Relaxed structures from a DFT study of these cases:
- an O vacancy with added N near the interface of amorphous HfO2 on amorphous In3GaZn2O8
- an O vacancy near the interface of amorphous HfO2 on amorphous In3GaZn2O8

They can include metastable forms and reference structures, such as a clean host or a free molecule. Learned potentials proposed many of the starting structures, and made any amorphous part.

A periodic cell (Ga10Hf40In30NO159Zn20, charge +1), relaxed in r2SCAN:
260
Lattice="11 0 0 0 11 0 0 0 26.6804" pbc="T T T"
O 7.954 0.967 0.038
In 1.78 9.161 0.221
O 4.362 5.699 0.349
N 3.815 0.293 0.674
Ga 0.837 4.093 0.74
O 3.564 8.252 0.66
O 10.447 5.45 0.909
In 9.677 1.852 0.985
Zn 4.856 1.889 1.068
O 0.334 7.806 1.139
O 6.777 9.847 1.254
O 7.036 5.419 1.42
Zn 6.864 7.536 1.585
In 9.86 9.379 1.795
O 0.903 10.252 1.831
O 0.611 2.614 1.921
O 1.92 5.109 1.944
In 4.728 9.721 1.997
Zn 7.192 0.535 2.057
In 2.054 1.01 2.064
In 3.678 6.577 2.088
O 8.71 7.602 2.233
Zn 5.846 4.179 2.289
O 9.179 0.282 2.425
O 6.4 2.344 2.392
In 8.857 5.28 2.385
Ga 0.717 6.474 2.431
O 3.6 2.345 2.645
O 9.126 3.181 2.773
O 5.299 7.774 2.814
O 2.11 7.399 3.244
O 3.153 10.513 3.284
Zn 2.997 3.98 3.38
O 4.63 5.12 3.433
O 5.823 10.893 3.555
O 10.51 5.869 3.67
In 1.584 9.281 3.814
Zn 7.64 2.437 3.927
O 10.412 9.184 3.937
Zn 4.33 1.047 3.971
In 10.98 3.445 4.001
O 0.672 1.346 4.288
O 7.851 5.645 4.27
In 9.935 0.192 4.502
In 9.145 7.483 4.499
In 5.726 6.623 4.672
O 1.808 4.068 4.841
O 8.017 0.76 4.95
O 7.199 8.125 4.99
In 6.6 10.014 5.304
O 3.495 1.469 5.602
O 7.013 3.122 5.675
O 9.766 3.674 5.665
O 3.811 6.96 5.709
Ga 8.082 4.67 5.851
O 1.844 9.313 5.873
In 1.518 1.176 6.25
In 2.596 5.331 6.282
O 6.244 5.494 6.378
O 4.729 9.775 6.372
O 10.633 0.066 6.524
O 9.85 7.917 6.452
Ga 3.367 8.508 6.6
Zn 5.481 3.618 6.865
Ga 4.245 0.464 6.971
In 7.637 1.47 6.961
Zn 0.226 9.172 6.951
O 7.436 10.406 7.196
O 5.569 1.634 7.447
O 3.82 4.254 7.525
O 8.756 5.314 7.476
O 1 5.56 7.534
In 10.556 4 7.677
O 2.704 0.337 7.941
O 0.836 2.287 7.935
Ga 9.115 7.074 7.872
O 9.075 2.348 8.107
Zn 6.369 6.072 8.18
O 2.891 8.084 8.341
In 10.314 0.596 8.569
O 7.521 7.585 8.723
O 6.32 4.091 8.81
O 0.474 9.756 8.845
Zn 1.438 6.757 9.018
In 7.008 9.696 9.076
O 10.366 7.051 9.247
Zn 2.119 1.952 9.361
Zn 5.428 1.345 9.461
In 2.607 9.814 9.521
In 4.316 4.469 9.587
O 4.962 10.412 9.582
O 7.288 1.22 9.706
O 9.035 10.052 9.728
In 8.011 3.387 9.755
O 10.049 4.261 9.8
O 5.284 6.43 9.828
O 3.973 2.45 9.893
O 2.644 5.662 10.241
Ga 10.478 8.812 10.241
O 10.441 1.207 10.533
O 2.297 0.466 10.745
O 1.28 7.999 10.7
Ga 9.8 5.929 10.763
In 7.013 7.083 10.999
In 3.772 7.21 11.084
O 1.648 2.967 11.199
O 8.007 5.277 11.161
O 6.626 9.107 11.15
In 8.527 0.579 11.252
O 9.163 7.681 11.329
In 10.6 3.054 11.589
O 3.514 9.164 11.575
Ga 5.129 10.137 11.554
O 8.494 2.706 11.762
Zn 0.77 0.403 11.873
In 3.559 1.933 11.939
O 4.058 4.087 12.079
In 2.029 4.802 12.112
O 10.818 9.705 12.081
O 5.426 0.898 12.218
O 10.868 5.26 12.169
O 5.394 6.775 12.533
In 1.342 8.34 12.782
Zn 8.046 4.228 12.893
O 8.076 10.703 13.04
In 9.141 8.802 13.111
O 10.788 1.509 13.156
O 2.593 6.598 13.182
Ga 4.987 5.115 13.256
O 2.577 0.976 13.544
O 5.196 9.855 13.649
O 6.393 4.09 13.782
O 1.212 3.915 13.948
O 10.709 7.509 13.879
Zn 5.871 8.053 13.979
O 7.724 7.699 14.06
Hf 6.359 0.412 14.216
Zn 3.374 10.359 14.326
O 9.201 4.583 14.398
Hf 10.972 5.591 14.374
Zn 9.762 0.696 14.665
Hf 1.179 2.019 14.69
O 2.236 8.766 14.671
O 4.317 5.29 14.994
O 5.19 1.915 15.072
Hf 3.144 6.987 15.341
O 8.078 0.392 15.404
O 0.475 10.941 15.368
O 10.402 2.408 15.639
Zn 8.285 6.717 15.563
O 4.904 7.974 15.664
Hf 5.814 3.881 15.755
O 1.487 5.913 15.815
O 2.452 2.368 16.217
O 5.845 10.74 16.154
O 9.995 5.947 16.25
O 3.105 10.713 16.273
O 7.478 2.778 16.355
Hf 9.232 3.863 16.416
O 6.966 5.423 16.369
Hf 1.357 9.723 16.653
Hf 4.345 1.182 16.835
O 7.654 7.928 17.049
Hf 5.826 8.926 17.199
Hf 7.806 0.898 17.319
O 4.657 3.385 17.332
O 2.514 7.821 17.276
O 10.808 8.278 17.368
O 0.144 4.087 17.56
Hf 0.655 6.411 17.642
O 9.499 10.655 17.669
Hf 2.026 3.297 17.91
O 9.257 2.061 18.219
O 8.624 4.627 18.208
O 5.952 1.248 18.286
Hf 7.065 6.004 18.343
Hf 9.054 8.778 18.35
O 5.314 7.36 18.404
O 4.51 9.89 18.514
O 7.247 10.014 18.517
O 1.305 10.652 18.457
O 3.369 1.852 18.663
O 2.198 5.17 18.691
O 0.893 2.12 19.121
Hf 10.503 0.535 19.222
O 5.996 4.772 19.349
Hf 3.608 8.135 19.337
Hf 5.248 2.954 19.415
Hf 10.055 3.659 19.404
O 10.682 5.863 19.471
O 8.341 7.15 19.485
O 1.498 7.7 19.72
O 10.026 9.438 20.027
Hf 2.527 0.626 20.078
Hf 5.958 10.698 20.05
O 6.829 2.328 20.478
Hf 1.549 5.764 20.609
O 3.649 6.57 20.635
O 4.527 0.996 20.718
O 9.81 1.916 20.685
O 8.721 4.449 20.729
O 2.752 9.664 20.722
O 5.151 9.027 20.884
O 0.66 0.15 20.982
O 0.488 4 20.99
O 4.301 3.621 21.11
Hf 9.325 6.303 21.122
Hf 0.747 9.042 21.204
O 7.401 10.637 21.397
O 2.307 1.89 21.699
O 0.14 6.946 21.873
Hf 0.318 2.141 22.022
Hf 7.509 3.371 21.965
O 8.112 7.61 22.073
Hf 4.435 5.424 22.158
O 6.45 5.097 22.347
O 2.306 5.552 22.487
Hf 4.154 2.105 22.637
Hf 4.01 9.036 22.576
Hf 8.331 9.527 22.657
O 2.057 8.478 22.814
O 10.341 9.399 22.859
O 8.875 5.358 23.057
O 4.189 10.985 23.084
O 4.974 7.245 23.174
O 6.193 2.235 23.263
O 8.866 2.571 23.309
O 0.361 0.803 23.624
O 4.079 3.997 23.601
Hf 7.237 6.553 23.718
O 0.427 3.3 23.754
Hf 1.411 6.779 23.784
O 7.268 8.639 24.163
O 8.61 10.858 24.344
Hf 9.683 4.177 24.511
O 3.158 1.827 24.551
O 4.019 9.058 24.748
Hf 10.732 10.241 24.742
Hf 7.493 1.659 24.753
O 0.002 5.795 24.873
O 5.792 5.681 24.969
O 2.895 6.245 24.999
Hf 3.925 0.031 25.195
Hf 1.102 1.958 25.164
O 0.537 8.29 25.201
O 6.007 0.177 25.252
O 8.456 6.263 25.435
O 1.833 10.631 25.38
O 8.03 3.471 25.51
Hf 3.88 4.28 25.575
Hf 4.602 7.299 25.597
Hf 7.35 9.765 25.946
O 10.796 0.694 26.232
O 10.61 3.211 26.189
Hf 10.129 7.03 26.219
O 2.182 3.475 26.286
Zn 6.82 4.719 26.324
O 9.336 9.105 26.34
O 5.321 3.184 26.429
O 6.299 8.026 26.437

A periodic cell (Ga10Hf40In30NO159Zn20, charge +3, net moment 2 μB), relaxed in r2SCAN:
260
Lattice="11 0 0 0 11 0 0 0 26.6804" pbc="T T T"
O 6.114 8.261 0.063
In 1.732 9.22 0.243
O 4.304 5.567 0.286
Ga 0.793 4.09 0.73
O 3.46 8.137 0.7
N 5.883 9.587 0.686
Zn 6.3 2.179 0.827
In 9.681 1.758 0.947
O 10.455 5.42 0.891
O 0.356 7.784 1.112
O 7.154 9.797 1.321
O 6.965 5.168 1.461
Zn 6.877 7.205 1.641
O 8.787 7.4 1.602
O 0.562 2.549 1.815
In 9.814 9.306 1.8
O 0.799 10.189 1.899
In 1.935 0.952 2.029
O 1.816 4.981 2.089
In 3.615 6.243 2.1
In 8.88 5.225 2.343
O 9.205 0.224 2.414
O 3.576 2.147 2.419
Ga 0.701 6.474 2.43
In 4.545 9.266 2.362
O 6.434 2.154 2.7
O 9.165 3.127 2.673
Zn 7.286 0.25 2.786
O 5.32 7.404 2.82
Zn 6.109 4.107 2.902
O 3.095 10.444 3.142
O 2.154 7.354 3.214
Zn 3.038 3.61 3.479
O 4.511 4.908 3.583
Zn 4.438 1 3.748
O 10.428 5.943 3.689
O 5.748 10.493 3.69
In 0.006 3.324 3.921
O 10.36 9.061 3.926
In 1.556 9.214 3.859
Zn 7.968 2.462 4.094
O 7.561 5.204 4.07
O 0.72 1.247 4.19
In 10.014 0.085 4.568
In 5.687 6.452 4.75
In 9.347 7.398 4.792
O 7.324 7.898 4.829
O 8.027 0.566 4.886
O 1.817 3.733 4.965
O 3.606 1.36 5.43
O 9.691 3.53 5.523
In 6.673 9.729 5.465
O 7.017 2.974 5.735
Ga 7.999 4.584 5.83
O 3.837 6.811 5.8
O 1.897 9.063 5.894
In 1.625 1.434 6.166
In 2.614 5.161 6.311
O 6.306 5.411 6.417
O 4.77 9.607 6.439
O 10.811 0.109 6.523
O 9.863 8.117 6.636
Ga 3.41 8.351 6.696
Ga 4.264 0.363 6.836
Zn 5.476 3.465 6.939
In 7.638 1.345 6.989
Zn 0.379 9.233 7.053
O 8.908 5.414 7.233
O 7.553 10.276 7.241
O 0.966 5.554 7.441
O 5.584 1.459 7.452
In 10.523 3.99 7.625
O 3.807 4.109 7.581
O 2.731 0.373 7.826
O 0.879 2.353 7.926
Ga 9.132 7.104 7.946
O 9.088 2.312 8.07
Zn 6.419 6.011 8.2
In 10.396 0.608 8.55
O 2.982 8.055 8.5
O 6.375 4.028 8.812
O 7.529 7.538 8.766
O 0.578 9.771 8.933
Zn 1.378 6.641 9.008
In 7.07 9.659 9.152
O 10.389 7.012 9.282
Zn 5.429 1.247 9.44
Zn 2.153 2.068 9.369
In 2.693 9.969 9.459
In 4.377 4.419 9.623
O 4.952 10.326 9.634
O 7.309 1.113 9.694
O 9.117 10.006 9.739
In 8.027 3.296 9.781
O 10.007 4.258 9.769
O 5.331 6.375 9.806
O 4.037 2.41 9.919
O 2.676 5.608 10.191
Ga 10.547 8.768 10.281
O 10.46 1.223 10.504
In 3.709 7.365 10.64
O 2.332 0.528 10.751
Ga 9.78 5.904 10.794
O 1.281 7.849 10.769
In 6.982 7.048 11.09
In 8.576 0.524 11.241
O 1.679 3 11.188
O 7.995 5.245 11.211
O 6.66 9.098 11.206
O 9.158 7.649 11.334
In 10.631 3.057 11.573
O 3.481 9.145 11.618
Ga 5.127 10.091 11.609
Zn 0.761 0.36 11.79
O 8.519 2.652 11.78
In 3.601 1.93 11.95
O 4.076 4.079 12.093
In 2.062 4.84 12.084
O 10.84 9.677 12.092
O 5.469 0.875 12.24
O 10.871 5.219 12.178
O 5.254 6.836 12.49
In 1.369 8.319 12.8
Zn 8.111 4.188 12.918
O 10.853 1.505 13.131
In 9.135 8.754 13.099
O 8.171 10.709 13.082
Ga 5.006 5.165 13.208
O 2.283 6.476 13.449
O 2.695 0.974 13.606
O 5.219 9.846 13.668
O 6.437 4.187 13.778
O 1.259 3.873 13.947
O 10.678 7.505 13.919
O 7.669 7.649 14.006
Zn 5.806 8.011 14.001
Hf 6.362 0.429 14.199
O 9.336 4.444 14.415
Hf 0.081 5.591 14.379
Zn 3.428 10.306 14.392
Zn 9.723 0.657 14.498
Hf 1.262 1.98 14.613
O 2.196 8.795 14.732
O 5.221 1.978 15.05
O 4.361 5.343 14.978
O 0.451 0.07 15.414
O 8.078 0.463 15.392
Hf 3.112 6.957 15.361
O 10.331 2.481 15.565
Zn 8.313 6.817 15.553
Hf 5.829 3.936 15.719
O 4.844 8.026 15.701
O 1.512 5.838 15.943
O 5.809 10.776 16.146
O 2.441 2.392 16.215
O 9.979 5.989 16.235
O 3.117 10.721 16.345
O 7.458 2.823 16.377
O 7.09 5.409 16.364
Hf 9.158 3.969 16.489
Hf 1.317 9.767 16.634
Hf 4.327 1.263 16.778
O 7.612 7.975 17.04
Hf 5.804 8.993 17.238
Hf 7.815 0.954 17.287
O 4.646 3.486 17.319
O 2.47 7.842 17.304
O 10.785 8.314 17.318
O 0.097 4.121 17.573
Hf 0.583 6.434 17.662
O 9.527 10.711 17.652
Hf 1.988 3.339 17.891
O 5.92 1.319 18.231
O 9.268 2.119 18.194
O 8.618 4.692 18.288
Hf 7.043 6.055 18.337
Hf 9.041 8.845 18.315
O 5.269 7.328 18.364
O 7.248 10.098 18.474
O 1.354 10.628 18.48
O 3.359 1.902 18.639
O 2.169 5.207 18.723
O 4.589 9.821 18.732
O 0.874 2.12 19.059
Hf 10.501 0.546 19.244
Hf 3.476 8.09 19.156
Hf 5.188 3.014 19.353
Hf 10.069 3.691 19.434
O 6.079 4.773 19.422
O 10.656 5.881 19.517
O 8.309 7.212 19.463
O 1.43 7.728 19.724
O 10.113 9.418 19.93
Hf 2.6 0.579 20.021
Hf 6.205 0.02 20.106
O 6.789 2.248 20.4
Hf 1.512 5.791 20.621
O 3.652 6.68 20.6
O 4.534 1.087 20.715
O 9.864 1.958 20.688
O 2.934 9.599 20.725
O 8.76 4.497 20.8
O 0.73 0.139 20.976
O 0.535 3.997 20.995
O 7.971 10.912 20.999
O 4.28 3.731 21.072
Hf 9.27 6.404 21.134
Hf 0.728 9.059 21.195
O 2.307 1.944 21.577
O 5.809 9.659 21.634
Hf 7.401 3.452 21.839
O 0.088 7.019 21.886
Hf 0.371 2.13 21.998
O 7.971 7.709 22.024
Hf 4.396 5.549 22.133
O 6.413 5.181 22.367
O 2.276 5.687 22.499
Hf 7.987 9.662 22.485
Hf 4.064 2.233 22.564
Hf 4.038 9.166 22.57
O 1.99 8.603 22.834
O 10.063 9.459 22.755
O 3.932 0.118 23.101
O 6.098 2.299 23.11
O 8.875 5.561 23.09
O 8.713 2.734 23.245
O 4.884 7.342 23.15
O 4.046 4.117 23.572
O 0.568 0.708 23.673
O 0.36 3.271 23.721
Hf 7.196 6.676 23.697
Hf 1.321 6.92 23.774
O 8.444 0.015 24.247
O 7.131 8.73 24.238
O 3.135 1.982 24.542
Hf 9.688 4.269 24.455
Hf 10.439 10.277 24.589
Hf 7.341 1.938 24.669
O 3.932 9.189 24.787
O 10.898 5.949 24.892
O 5.745 5.889 25.007
O 2.781 6.375 25.007
Hf 4.009 0.189 25.104
O 5.967 0.358 25.147
Hf 1.075 2.01 25.2
O 0.543 8.553 25.202
O 8.021 3.675 25.457
O 8.308 6.428 25.488
Hf 3.926 4.137 25.553
Hf 4.394 7.324 25.601
Hf 7.359 9.97 25.847
O 5.493 2.942 26.004
O 10.883 0.59 26.148
O 10.55 3.174 26.128
O 2.132 3.567 26.246
O 9.289 9.235 26.224
Zn 6.893 4.996 26.27
Hf 9.993 7.132 26.311
O 2.596 0.188 26.592
O 7.843 1.178 26.65

A periodic cell (Ga10Hf40In30NO159Zn20, charge +2, net moment 1 μB), relaxed in r2SCAN:
260
Lattice="11 0 0 0 11 0 0 0 26.6804" pbc="T T T"
In 1.725 9.287 0.208
N 3.034 0.367 0.348
O 4.365 5.809 0.319
O 4.388 0.334 0.604
Ga 0.858 4.041 0.719
O 3.544 8.38 0.738
O 10.479 5.34 0.843
In 9.563 1.939 1.098
O 0.422 7.774 1.125
Zn 4.957 2.209 1.259
O 6.803 9.961 1.261
O 7.039 5.291 1.41
Zn 6.859 7.332 1.359
O 8.808 7.45 1.601
In 9.834 9.33 1.82
O 0.55 2.635 1.948
O 1.954 5.05 1.939
O 0.827 10.193 1.963
In 3.698 6.532 2.101
In 4.875 9.55 2.117
In 1.868 1.006 2.279
In 8.905 5.32 2.335
Zn 7.228 0.433 2.41
Ga 0.784 6.449 2.408
O 9.217 0.273 2.458
O 6.492 2.321 2.503
O 3.577 2.238 2.637
Zn 6.063 4.203 2.638
O 9.128 3.224 2.798
O 5.426 7.611 2.754
O 3.196 10.424 3.135
O 2.163 7.318 3.293
Zn 3.045 3.912 3.404
O 4.635 5.078 3.497
O 10.518 5.934 3.634
O 5.815 10.775 3.671
In 1.613 9.208 3.8
O 10.341 9.065 3.93
Zn 4.29 0.907 4.001
In 10.995 3.451 4.037
Zn 7.773 2.472 4.053
O 7.88 5.624 4.228
O 0.702 1.29 4.266
In 9.964 0.098 4.554
In 5.764 6.644 4.708
In 9.24 7.38 4.7
O 1.829 4.048 4.833
O 7.298 8.148 4.836
O 8.053 0.729 4.97
In 6.666 9.965 5.428
O 3.488 1.405 5.608
O 9.756 3.671 5.648
O 7.02 3.125 5.716
O 3.843 6.965 5.701
O 1.864 9.287 5.841
Ga 8.058 4.686 5.892
In 1.538 1.157 6.293
In 2.612 5.328 6.294
O 6.326 5.562 6.382
O 4.764 9.741 6.405
O 10.682 0.045 6.534
O 9.879 7.958 6.571
Ga 3.385 8.495 6.619
Zn 5.479 3.598 6.927
Ga 4.254 0.432 7.011
In 7.63 1.467 7.019
Zn 0.316 9.162 7.028
O 7.532 10.387 7.254
O 5.577 1.591 7.458
O 3.829 4.287 7.546
O 8.826 5.337 7.461
O 0.985 5.581 7.49
In 10.577 4.003 7.694
O 0.855 2.286 7.94
O 2.704 0.287 7.95
Ga 9.132 7.074 7.969
O 9.103 2.357 8.099
Zn 6.34 6.084 8.206
O 2.866 8.09 8.337
In 10.303 0.586 8.588
O 6.336 4.1 8.814
O 7.523 7.581 8.758
O 0.483 9.77 8.886
Zn 1.45 6.739 9.018
In 7.027 9.691 9.131
O 10.404 7.047 9.304
Zn 2.112 1.961 9.395
Zn 5.44 1.341 9.495
In 4.314 4.472 9.614
In 2.61 9.805 9.572
O 4.986 10.404 9.595
O 7.312 1.234 9.702
In 8.024 3.391 9.773
O 10.053 4.268 9.815
O 5.272 6.438 9.846
O 9.05 10.049 9.759
O 3.98 2.45 9.896
O 2.638 5.666 10.254
Ga 10.495 8.814 10.288
O 10.446 1.222 10.531
O 1.326 8.037 10.734
O 2.31 0.474 10.769
Ga 9.801 5.929 10.8
In 7.006 7.076 11.029
In 3.752 7.222 11.1
O 1.657 2.983 11.206
O 8.004 5.274 11.171
O 6.637 9.1 11.191
In 8.542 0.593 11.267
O 9.16 7.677 11.354
In 10.611 3.054 11.604
O 3.54 9.177 11.607
Ga 5.146 10.144 11.572
O 8.502 2.711 11.779
Zn 0.763 0.396 11.874
In 3.558 1.936 11.95
O 4.061 4.096 12.076
In 2.03 4.812 12.126
O 10.798 9.71 12.102
O 5.439 0.91 12.22
O 10.87 5.263 12.197
O 5.378 6.782 12.544
In 1.331 8.359 12.813
Zn 8.055 4.231 12.905
O 8.059 10.713 13.04
In 9.122 8.815 13.123
O 10.809 1.525 13.161
O 2.577 6.609 13.216
Ga 4.99 5.117 13.254
O 2.604 1.005 13.581
O 5.201 9.874 13.676
O 6.396 4.096 13.78
O 10.701 7.523 13.907
O 1.226 3.943 13.968
Zn 5.865 8.066 13.976
O 7.712 7.698 14.062
Hf 6.364 0.432 14.206
Zn 3.377 10.375 14.335
O 9.191 4.618 14.417
Hf 10.973 5.605 14.391
Zn 9.773 0.731 14.673
Hf 1.178 2.047 14.689
O 2.231 8.78 14.702
O 4.317 5.293 14.994
O 5.187 1.934 15.074
Hf 3.143 6.979 15.339
O 8.083 0.411 15.394
O 0.475 10.956 15.378
Zn 8.286 6.703 15.547
O 10.422 2.436 15.663
Hf 5.817 3.891 15.746
O 4.892 7.984 15.66
O 1.489 5.918 15.847
O 2.462 2.391 16.229
O 5.858 10.775 16.178
O 9.995 5.956 16.277
O 3.109 10.73 16.293
O 7.477 2.787 16.356
Hf 9.236 3.864 16.416
O 6.96 5.434 16.369
Hf 1.357 9.736 16.633
Hf 4.337 1.214 16.828
O 7.639 7.936 17.036
Hf 5.818 8.939 17.178
Hf 7.787 0.903 17.303
O 4.675 3.408 17.339
O 2.528 7.823 17.304
O 10.809 8.29 17.369
O 0.13 4.104 17.597
Hf 0.642 6.421 17.655
O 9.484 10.661 17.651
Hf 2.005 3.312 17.911
O 9.242 2.059 18.228
O 8.601 4.621 18.222
O 5.944 1.272 18.311
Hf 7.057 6.013 18.332
Hf 9.04 8.785 18.317
O 5.299 7.369 18.392
O 4.493 9.889 18.517
O 7.23 10.02 18.509
O 1.288 10.646 18.467
O 3.358 1.886 18.667
O 2.199 5.178 18.719
O 0.888 2.112 19.13
Hf 10.478 0.539 19.206
Hf 3.586 8.121 19.278
Hf 5.235 2.997 19.403
Hf 10.025 3.658 19.401
O 5.972 4.819 19.369
O 10.666 5.862 19.493
O 8.34 7.162 19.471
O 1.466 7.689 19.712
Hf 2.498 0.638 20.043
O 9.977 9.45 20.023
Hf 5.925 10.708 20.01
O 6.795 2.418 20.517
Hf 1.524 5.758 20.619
O 4.512 1.032 20.701
O 9.791 1.913 20.681
O 3.63 6.621 20.679
O 2.743 9.669 20.698
O 8.72 4.464 20.754
O 5.149 9.031 20.882
O 0.642 0.151 20.977
O 0.485 3.986 20.994
O 4.262 3.675 21.115
Hf 9.301 6.315 21.103
Hf 0.725 9.043 21.149
O 7.371 10.681 21.352
O 2.298 1.866 21.714
O 0.109 6.935 21.883
Hf 0.294 2.143 21.995
Hf 7.471 3.455 21.991
O 8.037 7.578 22.057
Hf 4.388 5.46 22.181
O 6.398 5.171 22.375
O 2.274 5.586 22.515
Hf 3.953 9.064 22.491
Hf 4.164 2.124 22.564
Hf 8.274 9.502 22.556
O 1.99 8.527 22.792
O 10.298 9.339 22.791
O 8.834 5.345 23.102
O 4.334 10.96 23.053
O 6.192 2.29 23.293
O 8.89 2.602 23.288
O 4.857 7.357 23.278
O 0.332 0.783 23.631
O 4.018 3.978 23.608
O 0.431 3.313 23.741
Hf 7.228 6.591 23.773
Hf 1.349 6.831 23.778
O 7.297 8.679 24.157
O 8.631 10.857 24.219
O 3.122 1.686 24.478
Hf 9.714 4.202 24.519
Hf 10.552 10.192 24.624
Hf 7.599 1.702 24.689
O 10.962 5.838 24.904
O 3.693 9.188 24.859
O 5.731 5.722 24.967
O 2.836 6.292 25.013
Hf 4.182 0.074 25.095
Hf 1.173 1.955 25.096
O 6.157 0.212 25.189
O 0.561 8.38 25.205
O 8.065 3.506 25.53
O 8.413 6.34 25.466
Hf 3.866 4.386 25.551
Hf 4.512 7.397 25.581
O 0.684 0.143 26.045
Hf 7.409 9.806 25.981
O 10.622 2.921 26.176
O 2.179 3.507 26.219
Zn 6.73 4.656 26.3
Hf 10.076 7.072 26.306
O 9.389 9.202 26.292
O 5.246 3.165 26.354
O 6.205 8.142 26.381
O 8.25 0.921 26.54
